Relaxed point defects in BiNaTi2O6 (R3)

Each is one defect in a periodic cell, named by the atoms that it adds and removes. Nearby atoms may have rearranged, and its site needn't be the most stable one. Unless it was free, the lattice is the bulk crystal's, which may come from another functional.

One O vacancy (Bi8Na8O47Ti16), relaxed in r2SCAN:
79
Lattice="5.462 9.4605 0 0 -18.921 0 0 6.307 -9.0968" pbc="T T T"
Ti 0.024 6.106 -9.04
Ti 2.679 -7.939 -8.92
Ti 0.002 -3.123 -8.913
Ti 2.775 1.581 -8.869
O 1.469 -8.942 -7.96
O 2.431 -6.238 -8.023
O 4.21 -4.171 -8.001
O 1.546 -3.71 -8.021
O 1.46 0.509 -8.005
O 2.372 3.242 -8.034
O 4.2 5.209 -8.047
O 1.541 5.815 -8.018
O 5.152 7.936 -8.007
O 4.298 10.506 -8.033
O 4.242 1.1 -7.891
Na 0.001 -6.28 -7.577
Na 2.621 -1.591 -7.589
Na 2.758 7.888 -7.59
Na 5.437 12.611 -7.579
Ti 2.724 -4.725 -6.561
Ti 2.715 4.755 -6.571
Ti 5.458 9.507 -6.568
Ti 5.458 0.091 -6.54
O 3.941 -0.602 -5.752
O 1.183 -10.562 -5.742
O 3.949 -5.778 -5.659
O 1.187 -5.249 -5.666
O 3.003 -3.145 -5.672
O 1.17 -1.053 -5.657
O 0.335 1.617 -5.667
O 3.911 3.67 -5.663
O 1.188 4.269 -5.658
O 3.077 6.346 -5.704
O 3.905 9.013 -5.678
O 0.315 -7.856 -5.605
Bi 2.763 -7.852 -5.156
Bi 0.023 -3.114 -5.188
Bi 5.454 -3.098 -5.193
Bi 2.723 1.624 -5.179
Ti 2.733 -11.02 -4.385
Ti 2.744 -1.566 -4.365
Ti 0.004 -15.72 -4.326
Ti 0.01 -6.284 -4.331
O 1.47 -12.108 -3.518
O 2.384 -9.388 -3.497
O 4.204 -7.382 -3.487
O 5.147 -4.641 -3.463
O 1.479 -2.659 -3.493
O 4.292 -2.102 -3.477
O 2.447 0.074 -3.507
O 4.214 2.091 -3.46
O 1.603 2.634 -3.515
O 5.123 4.815 -3.471
O 4.298 7.372 -3.511
O 1.571 -6.801 -3.44
Na 0.018 0 -3.115
Na 2.724 4.738 -3.055
Na 2.762 -4.722 -3.009
Na 5.456 0.002 -3.029
Ti 5.46 6.244 -2.055
Ti 0.03 -12.661 -2.02
Ti 2.711 -7.89 -2.017
Ti 2.753 1.587 -2.033
O 0.34 -1.572 -1.165
O 1.224 1.008 -1.173
O 1.332 -13.532 -1.136
O 0.313 -11.02 -1.143
O 3.966 -8.913 -1.14
O 1.192 -8.408 -1.115
O 1.215 -4.233 -1.144
O 3.938 -3.644 -1.083
O 3.95 0.52 -1.129
O 3.062 3.168 -1.103
O 3.971 5.801 -1.116
O 3.029 -6.334 -1.043
Bi 2.619 -11.135 -0.624
Bi 0.015 -6.262 -0.6
Bi 2.819 -1.613 -0.63
Bi 5.359 -6.679 -0.463
